Relaxed structures from a DFT study of Pt on Mo's site at the 1/2⟨111⟩ edge dislocation in Mo (Im-3m)

They can include metastable forms and reference structures, such as a clean host or a free molecule. Learned potentials proposed many of the starting structures, and made any amorphous part.

The defect in the dipole's cell (Mo608Pt), relaxed in PBEsol with the first 428 atoms held:
609
Lattice="39.4671 0 0 0.48 30.9928 -2.5555 0 0 7.6665" pbc="T T T"
Mo 0.737 15.525 -1.279
Mo 19.166 15.548 -1.276
Mo 3.352 15.666 -1.283
Mo 16.553 15.688 -1.271
Mo 5.978 15.79 -1.285
Mo 13.926 15.808 -1.269
Mo 8.623 15.868 -1.281
Mo 11.278 15.875 -1.274
Mo 3.249 20.169 -1.292
Mo 16.651 20.191 -1.264
Mo 5.921 20.255 -1.288
Mo 8.605 20.305 -1.281
Mo 11.294 20.31 -1.274
Mo 13.979 20.27 -1.267
Mo 3.116 24.606 -1.279
Mo 16.776 24.633 -1.279
Mo 5.853 24.684 -1.278
Mo 8.585 24.732 -1.278
Mo 11.314 24.739 -1.277
Mo 14.043 24.704 -1.277
Mo 39.632 28.833 -1.274
Mo 19.711 28.874 -1.284
Mo 2.982 28.958 -1.275
Mo 16.897 29.002 -1.282
Mo 5.782 29.067 -1.276
Mo 8.563 29.141 -1.276
Mo 14.105 29.103 -1.283
Mo 11.332 29.156 -1.281
Mo 7.921 9.15 -0.061
Mo 0.536 0.027 -0.001
Mo 17.433 0.123 -0.001
Mo 3.369 0.162 -0.002
Mo 6.193 0.287 -0.003
Mo 14.602 0.259 -0.001
Mo 8.998 0.365 -0.001
Mo 11.792 0.355 -0.001
Mo 26 4.092 0.002
Mo 28.751 4.053 -0.001
Mo 31.499 4.063 -0.003
Mo 34.255 4.121 -0.004
Mo 23.237 4.174 0.003
Mo 37.024 4.211 -0.005
Mo 0.342 4.321 -0.009
Mo 20.457 4.281 0.006
Mo 3.151 4.448 -0.015
Mo 17.654 4.41 0.012
Mo 6.005 4.602 -0.018
Mo 14.806 4.567 0.015
Mo 11.882 4.737 0
Mo 8.942 4.756 -0.001
Mo 26.061 8.509 -0.007
Mo 28.769 8.474 -0.003
Mo 31.477 8.481 0.001
Mo 34.185 8.527 0.005
Mo 23.36 8.578 -0.009
Mo 36.887 8.604 0.007
Mo 20.668 8.673 -0.008
Mo 39.581 8.703 0.005
Mo 2.783 8.817 0
Mo 17.996 8.785 -0.003
Mo 15.368 8.926 0.015
Mo 5.402 8.957 -0.021
Mo 10.372 9.237 0.008
Mo 36.768 13.08 0.011
Mo 20.845 13.179 -0.012
Mo 39.395 13.207 0.009
Mo 2.541 13.349 0.006
Mo 18.233 13.32 -0.008
Mo 5.145 13.5 0.004
Mo 15.631 13.474 -0.004
Mo 7.76 13.626 0.002
Mo 13.021 13.609 -0.001
Mo 10.391 13.67 0
Mo 2.426 17.883 -0.013
Mo 18.353 17.864 0.012
Mo 5.066 17.995 -0.012
Mo 15.719 17.981 0.014
Mo 7.724 18.072 -0.007
Mo 10.396 18.096 0.002
Mo 13.065 18.064 0.01
Mo 2.286 22.367 -0.008
Mo 15.813 22.448 0.007
Mo 18.508 22.36 0.006
Mo 4.986 22.452 -0.007
Mo 7.693 22.509 -0.004
Mo 10.401 22.529 0.001
Mo 13.109 22.507 0.004
Mo 2.124 26.756 0.004
Mo 18.688 26.756 -0.007
Mo 4.898 26.854 0.002
Mo 7.657 26.924 0.001
Mo 10.407 26.95 0
Mo 13.156 26.926 -0.003
Mo 15.914 26.857 -0.004
Mo 35.763 30.797 -0.001
Mo 21.696 30.924 -0.001
Mo 38.594 30.931 -0.001
Mo 12.836 9.119 0.058
Mo 4.847 6.682 1.25
Mo 7.726 6.818 1.226
Mo 30.587 1.847 1.276
Mo 25.041 1.926 1.281
Mo 27.819 1.855 1.279
Mo 33.362 1.905 1.274
Mo 22.242 2.038 1.281
Mo 36.157 2.006 1.274
Mo 38.969 2.127 1.272
Mo 19.421 2.17 1.283
Mo 2.33 2.26 1.269
Mo 16.58 2.319 1.285
Mo 5.179 2.408 1.269
Mo 8.033 2.543 1.271
Mo 13.721 2.477 1.281
Mo 10.875 2.571 1.279
Mo 25.12 6.316 1.276
Mo 27.85 6.268 1.276
Mo 30.578 6.262 1.276
Mo 33.309 6.298 1.277
Mo 22.385 6.396 1.278
Mo 36.044 6.367 1.277
Mo 19.643 6.496 1.283
Mo 38.785 6.46 1.275
Mo 2.066 6.567 1.267
Mo 16.886 6.612 1.296
Mo 14.068 6.742 1.31
Mo 11.056 6.852 1.3
Mo 27.882 10.699 1.27
Mo 30.571 10.69 1.277
Mo 33.258 10.725 1.284
Mo 22.534 10.842 1.262
Mo 25.2 10.752 1.264
Mo 35.934 10.801 1.29
Mo 38.594 10.906 1.29
Mo 1.764 11.03 1.288
Mo 19.887 10.957 1.265
Mo 17.268 11.093 1.27
Mo 4.369 11.178 1.281
Mo 14.681 11.264 1.281
Mo 6.945 11.353 1.271
Mo 12.107 11.42 1.286
Mo 9.524 11.462 1.274
Mo 20.036 15.499 1.276
Mo 1.608 15.573 1.275
Mo 17.425 15.642 1.284
Mo 4.225 15.71 1.271
Mo 6.857 15.822 1.271
Mo 14.804 15.772 1.287
Mo 9.509 15.879 1.276
Mo 12.163 15.86 1.284
Mo 1.477 20.097 1.264
Mo 4.138 20.201 1.263
Mo 14.872 20.248 1.29
Mo 17.538 20.157 1.291
Mo 6.814 20.276 1.27
Mo 9.502 20.311 1.276
Mo 12.19 20.302 1.284
Mo 1.288 24.542 1.279
Mo 4.029 24.635 1.277
Mo 17.689 24.604 1.276
Mo 6.765 24.704 1.276
Mo 9.495 24.739 1.278
Mo 12.223 24.732 1.278
Mo 14.953 24.684 1.278
Mo 20.653 28.828 1.27
Mo 1.106 28.876 1.282
Mo 3.917 28.997 1.28
Mo 17.833 28.961 1.272
Mo 6.712 29.097 1.28
Mo 12.255 29.145 1.275
Mo 15.033 29.074 1.272
Mo 9.486 29.154 1.278
Mo 37.95 4.246 2.55
Mo 1.275 4.361 2.545
Mo 4.096 4.495 2.539
Mo 6.971 4.659 2.537
Mo 26.964 8.493 2.55
Mo 21.564 8.639 2.547
Mo 24.26 8.552 2.547
Mo 6.254 9.014 2.521
Mo 8.748 9.203 2.507
Mo 21.718 13.135 2.542
Mo 19.102 13.271 2.546
Mo 0.676 17.796 2.544
Mo 3.303 17.923 2.542
Mo 5.95 18.025 2.544
Mo 3.185 22.398 2.547
Mo 5.887 22.475 2.549
Mo 19.617 26.718 2.547
Mo 1.48 0.072 2.554
Mo 18.378 0.075 2.554
Mo 4.312 0.206 2.554
Mo 15.544 0.216 2.554
Mo 7.13 0.321 2.553
Mo 12.727 0.331 2.556
Mo 9.93 0.373 2.554
Mo 24.16 4.143 2.558
Mo 26.917 4.074 2.557
Mo 29.666 4.051 2.554
Mo 32.417 4.078 2.552
Mo 35.176 4.148 2.552
Mo 21.386 4.243 2.561
Mo 18.592 4.365 2.566
Mo 15.761 4.51 2.57
Mo 12.871 4.684 2.567
Mo 9.923 4.78 2.555
Mo 29.671 8.472 2.554
Mo 32.38 8.492 2.558
Mo 35.087 8.55 2.561
Mo 37.787 8.635 2.562
Mo 1.008 8.739 2.56
Mo 18.882 8.746 2.551
Mo 3.665 8.86 2.552
Mo 16.235 8.876 2.562
Mo 13.665 9.045 2.599
Mo 11.18 9.222 2.593
Mo 37.646 13.12 2.566
Mo 0.801 13.253 2.564
Mo 3.409 13.399 2.561
Mo 16.498 13.422 2.551
Mo 6.015 13.547 2.559
Mo 13.892 13.569 2.553
Mo 8.635 13.652 2.557
Mo 11.269 13.661 2.556
Mo 19.227 17.82 2.566
Mo 16.6 17.945 2.569
Mo 13.952 18.041 2.567
Mo 8.614 18.086 2.55
Mo 11.287 18.092 2.56
Mo 16.712 22.421 2.562
Mo 8.596 22.52 2.553
Mo 11.304 22.526 2.557
Mo 14.012 22.491 2.56
Mo 39.732 26.682 2.562
Mo 3.05 26.791 2.558
Mo 16.837 26.826 2.55
Mo 5.819 26.882 2.557
Mo 8.574 26.938 2.556
Mo 11.323 26.948 2.554
Mo 14.074 26.907 2.552
Mo 36.706 30.841 2.555
Mo 22.642 30.876 2.555
Mo 39.539 30.976 2.555
Mo 28.742 1.844 3.833
Mo 25.969 1.896 3.836
Mo 31.511 1.86 3.83
Mo 34.292 1.935 3.829
Mo 23.177 1.997 3.836
Mo 37.092 2.045 3.829
Mo 20.364 2.124 3.837
Mo 0.443 2.17 3.827
Mo 3.277 2.308 3.824
Mo 17.53 2.267 3.84
Mo 14.674 2.425 3.839
Mo 6.132 2.458 3.825
Mo 8.98 2.568 3.826
Mo 11.822 2.555 3.837
Mo 26.031 6.296 3.831
Mo 28.759 6.262 3.831
Mo 31.488 6.269 3.831
Mo 34.22 6.318 3.832
Mo 23.297 6.366 3.832
Mo 36.957 6.397 3.832
Mo 0.233 6.494 3.828
Mo 20.558 6.461 3.835
Mo 2.987 6.605 3.816
Mo 17.809 6.572 3.845
Mo 5.788 6.724 3.801
Mo 8.73 6.847 3.791
Mo 26.093 10.73 3.821
Mo 28.778 10.691 3.827
Mo 31.467 10.697 3.834
Mo 34.152 10.747 3.842
Mo 23.421 10.809 3.817
Mo 36.823 10.834 3.845
Mo 20.767 10.916 3.819
Mo 39.476 10.945 3.845
Mo 18.138 11.045 3.824
Mo 2.636 11.076 3.842
Mo 5.231 11.236 3.833
Mo 15.54 11.203 3.832
Mo 7.805 11.399 3.826
Mo 12.967 11.376 3.841
Mo 10.387 11.468 3.835
Mo 39.334 15.478 3.833
Mo 2.48 15.62 3.828
Mo 18.296 15.595 3.837
Mo 15.679 15.732 3.841
Mo 5.101 15.752 3.825
Mo 7.739 15.848 3.828
Mo 13.045 15.837 3.841
Mo 10.394 15.881 3.835
Mo 2.362 20.134 3.819
Mo 18.423 20.121 3.846
Mo 5.028 20.23 3.821
Mo 15.762 20.221 3.846
Mo 7.709 20.293 3.827
Mo 10.398 20.313 3.834
Mo 13.085 20.288 3.841
Mo 2.202 24.575 3.833
Mo 18.602 24.572 3.83
Mo 4.942 24.661 3.832
Mo 7.675 24.72 3.832
Mo 10.405 24.741 3.833
Mo 13.133 24.72 3.833
Mo 15.864 24.66 3.832
Mo 38.689 28.789 3.839
Mo 2.045 28.918 3.836
Mo 18.771 28.919 3.827
Mo 4.851 29.034 3.835
Mo 15.964 29.04 3.828
Mo 7.638 29.122 3.835
Mo 13.179 29.128 3.829
Mo 10.409 29.159 3.832
Mo 15.018 6.695 3.86
Mo 12.106 6.833 3.881
Mo 19.324 0.027 5.11
Mo 2.425 0.117 5.11
Mo 5.254 0.248 5.109
Mo 16.488 0.17 5.109
Mo 8.065 0.348 5.109
Mo 13.663 0.298 5.111
Mo 10.86 0.369 5.109
Mo 25.081 4.116 5.113
Mo 27.834 4.061 5.111
Mo 30.582 4.054 5.108
Mo 33.335 4.097 5.107
Mo 22.313 4.207 5.115
Mo 36.099 4.179 5.106
Mo 19.526 4.322 5.119
Mo 38.878 4.283 5.103
Mo 2.211 4.403 5.099
Mo 5.047 4.546 5.093
Mo 16.71 4.458 5.126
Mo 13.843 4.626 5.127
Mo 7.948 4.712 5.099
Mo 10.895 4.772 5.108
Mo 25.16 8.528 5.103
Mo 27.866 8.482 5.106
Mo 30.574 8.474 5.11
Mo 33.283 8.508 5.114
Mo 22.462 8.607 5.102
Mo 35.988 8.576 5.117
Mo 19.774 8.708 5.104
Mo 38.685 8.668 5.117
Mo 1.898 8.776 5.114
Mo 17.114 8.829 5.112
Mo 4.54 8.907 5.101
Mo 14.512 8.981 5.139
Mo 7.095 9.082 5.061
Mo 9.574 9.234 5.087
Mo 22.594 13.093 5.096
Mo 19.972 13.224 5.099
Mo 38.521 13.163 5.121
Mo 1.672 13.3 5.119
Mo 4.277 13.45 5.115
Mo 17.365 13.37 5.104
Mo 14.762 13.523 5.107
Mo 6.886 13.59 5.114
Mo 12.146 13.64 5.111
Mo 9.513 13.667 5.112
Mo 1.55 17.84 5.099
Mo 17.478 17.906 5.124
Mo 4.184 17.96 5.098
Mo 14.837 18.013 5.123
Mo 6.836 18.051 5.101
Mo 9.504 18.094 5.109
Mo 12.177 18.081 5.118
Mo 1.388 22.334 5.103
Mo 4.085 22.426 5.103
Mo 17.611 22.392 5.118
Mo 6.79 22.494 5.105
Mo 9.499 22.527 5.11
Mo 12.207 22.519 5.113
Mo 14.913 22.471 5.117
Mo 1.196 26.72 5.116
Mo 3.974 26.824 5.113
Mo 17.761 26.792 5.105
Mo 6.739 26.905 5.112
Mo 9.491 26.947 5.111
Mo 12.239 26.94 5.108
Mo 14.993 26.884 5.107
Mo 23.587 30.829 5.11
Mo 37.65 30.886 5.111
Mo 20.75 30.972 5.11
Mo 12.011 9.179 5.168
Mo 6.746 6.771 6.35
Mo 29.665 1.842 6.388
Mo 26.895 1.872 6.391
Mo 32.435 1.88 6.385
Mo 24.11 1.959 6.391
Mo 35.223 1.969 6.385
Mo 21.304 2.08 6.392
Mo 38.03 2.085 6.383
Mo 1.385 2.214 6.382
Mo 18.477 2.218 6.394
Mo 4.227 2.357 6.38
Mo 15.628 2.372 6.396
Mo 7.084 2.505 6.384
Mo 12.77 2.521 6.391
Mo 9.927 2.575 6.386
Mo 24.209 6.34 6.387
Mo 26.94 6.28 6.386
Mo 29.668 6.26 6.387
Mo 32.398 6.281 6.387
Mo 35.132 6.341 6.387
Mo 21.472 6.427 6.389
Mo 37.871 6.428 6.387
Mo 1.149 6.53 6.381
Mo 18.727 6.533 6.397
Mo 3.913 6.644 6.367
Mo 15.956 6.653 6.412
Mo 13.098 6.794 6.433
Mo 9.837 6.851 6.375
Mo 26.987 10.712 6.378
Mo 29.674 10.688 6.385
Mo 32.363 10.709 6.392
Mo 24.31 10.779 6.374
Mo 35.044 10.772 6.399
Mo 21.649 10.878 6.373
Mo 37.71 10.868 6.401
Mo 0.888 10.987 6.401
Mo 19.011 11 6.377
Mo 3.505 11.125 6.396
Mo 16.403 11.146 6.383
Mo 6.089 11.297 6.385
Mo 13.826 11.325 6.396
Mo 8.665 11.438 6.381
Mo 11.248 11.452 6.396
Mo 29.682 19.527 -1.28
Mo 27.104 19.636 -1.297
Mo 32.26 19.623 -1.263
Mo 24.53 19.797 -1.285
Mo 34.835 19.774 -1.273
Mo 37.434 19.927 -1.286
Mo 21.932 19.952 -1.273
Mo 0.595 20.057 -1.291
Mo 19.305 20.082 -1.266
Mo 27.972 24.141 -1.339
Mo 25.053 24.309 -1.316
Mo 22.26 24.428 -1.297
Mo 37.093 24.399 -1.259
Mo 19.514 24.539 -1.283
Mo 39.842 24.508 -1.275
Mo 28.261 28.433 -1.285
Mo 31.09 28.424 -1.272
Mo 33.941 28.546 -1.272
Mo 25.408 28.569 -1.285
Mo 22.546 28.733 -1.287
Mo 36.8 28.699 -1.27
Mo 31.369 24.131 -1.216
Mo 34.297 24.288 -1.241
Mo 28.867 21.781 -0.091
Mo 26.401 21.956 -0.072
Mo 28.787 12.91 -0.006
Mo 31.459 12.916 0.003
Mo 26.121 12.959 -0.014
Mo 34.122 12.978 0.01
Mo 23.473 13.055 -0.016
Mo 28.801 17.345 -0.002
Mo 31.442 17.339 -0.008
Mo 26.184 17.441 0.002
Mo 34.054 17.464 -0.002
Mo 23.574 17.575 -0.001
Mo 36.661 17.605 -0.004
Mo 20.97 17.726 0.006
Mo 39.27 17.749 -0.01
Mo 33.805 21.998 0.04
Mo 23.829 22.125 -0.017
Mo 36.41 22.144 0.005
Mo 21.186 22.254 -0.001
Mo 39.066 22.262 -0.005
Mo 30.154 26.187 0.007
Mo 27.225 26.296 -0.016
Mo 33.11 26.351 0.018
Mo 24.309 26.495 -0.023
Mo 35.986 26.515 0.019
Mo 21.481 26.636 -0.015
Mo 38.803 26.643 0.009
Mo 30.145 30.621 0
Mo 27.352 30.663 -0.003
Mo 32.941 30.68 0.002
Mo 24.535 30.781 -0.002
Mo 31.298 21.805 0.155
Mo 25.992 24.275 1.22
Mo 27.908 15.142 1.269
Mo 30.563 15.126 1.278
Mo 25.267 15.228 1.266
Mo 33.215 15.183 1.285
Mo 35.845 15.295 1.283
Mo 22.647 15.357 1.27
Mo 38.463 15.431 1.28
Mo 30.559 19.515 1.261
Mo 27.975 19.606 1.281
Mo 25.388 19.737 1.263
Mo 33.126 19.66 1.297
Mo 35.701 19.83 1.276
Mo 22.8 19.903 1.278
Mo 20.183 20.041 1.287
Mo 38.309 19.972 1.267
Mo 29.022 24.071 1.263
Mo 32.413 24.192 1.339
Mo 35.245 24.328 1.306
Mo 23.182 24.391 1.253
Mo 38.014 24.437 1.288
Mo 20.428 24.504 1.269
Mo 29.205 28.412 1.274
Mo 26.361 28.515 1.271
Mo 32.038 28.451 1.285
Mo 34.897 28.599 1.284
Mo 23.497 28.682 1.268
Mo 37.747 28.745 1.285
Mo 27.163 21.923 2.449
Mo 27.007 12.937 2.544
Mo 24.353 13.019 2.54
Mo 27.049 17.391 2.549
Mo 37.529 17.655 2.549
Mo 24.674 22.073 2.529
Mo 0.493 22.298 2.55
Mo 28.206 26.226 2.55
Mo 25.268 26.437 2.531
Mo 22.419 26.591 2.539
Mo 29.677 12.907 2.552
Mo 32.348 12.932 2.562
Mo 35.006 13.009 2.566
Mo 29.68 17.33 2.553
Mo 32.313 17.381 2.557
Mo 24.44 17.526 2.553
Mo 34.925 17.508 2.554
Mo 21.838 17.677 2.56
Pt 29.683 21.695 2.551
Mo 34.689 22.05 2.581
Mo 22.071 22.214 2.553
Mo 37.292 22.187 2.556
Mo 19.402 22.325 2.559
Mo 31.139 26.217 2.559
Mo 34.079 26.413 2.58
Mo 36.929 26.559 2.571
Mo 28.285 30.638 2.554
Mo 31.073 30.631 2.557
Mo 25.477 30.736 2.553
Mo 33.878 30.714 2.557
Mo 32.203 21.905 2.66
Mo 28.794 15.128 3.827
Mo 31.45 15.137 3.836
Mo 26.145 15.192 3.821
Mo 34.094 15.216 3.841
Mo 23.519 15.311 3.825
Mo 36.718 15.339 3.837
Mo 20.905 15.45 3.829
Mo 28.805 19.521 3.847
Mo 31.389 19.595 3.827
Mo 26.238 19.677 3.81
Mo 33.977 19.717 3.844
Mo 23.665 19.853 3.831
Mo 36.566 19.879 3.83
Mo 21.057 19.997 3.841
Mo 39.184 20.015 3.821
Mo 30.312 24.072 3.847
Mo 26.935 24.205 3.772
Mo 24.107 24.352 3.804
Mo 21.34 24.468 3.821
Mo 38.928 24.473 3.84
Mo 30.146 28.409 3.836
Mo 27.313 28.465 3.825
Mo 32.989 28.495 3.839
Mo 24.451 28.627 3.825
Mo 35.85 28.65 3.841
Mo 21.598 28.782 3.824
Mo 33.354 24.255 3.891
Mo 36.17 24.364 3.857
Mo 28.069 21.818 4.952
Mo 27.895 12.92 5.102
Mo 30.567 12.909 5.111
Mo 25.235 12.986 5.096
Mo 33.235 12.952 5.119
Mo 35.887 13.044 5.122
Mo 27.918 17.346 5.115
Mo 30.56 17.342 5.109
Mo 33.178 17.428 5.105
Mo 25.309 17.48 5.109
Mo 22.705 17.627 5.113
Mo 35.791 17.556 5.109
Mo 38.398 17.703 5.103
Mo 20.099 17.772 5.12
Mo 25.56 22.019 5.071
Mo 35.534 22.101 5.126
Mo 22.952 22.171 5.104
Mo 38.176 22.226 5.11
Mo 20.296 22.29 5.115
Mo 29.191 26.19 5.103
Mo 32.121 26.281 5.127
Mo 26.237 26.371 5.092
Mo 23.362 26.545 5.09
Mo 35.039 26.467 5.133
Mo 37.868 26.602 5.124
Mo 20.547 26.679 5.1
Mo 29.214 30.624 5.111
Mo 32.005 30.65 5.113
Mo 26.415 30.698 5.108
Mo 34.819 30.755 5.112
Mo 30.502 21.776 5.192
Mo 32.966 21.935 5.184
Mo 29.679 15.118 6.386
Mo 27.025 15.162 6.379
Mo 32.333 15.155 6.393
Mo 24.393 15.268 6.379
Mo 34.969 15.254 6.394
Mo 21.776 15.402 6.383
Mo 37.591 15.384 6.392
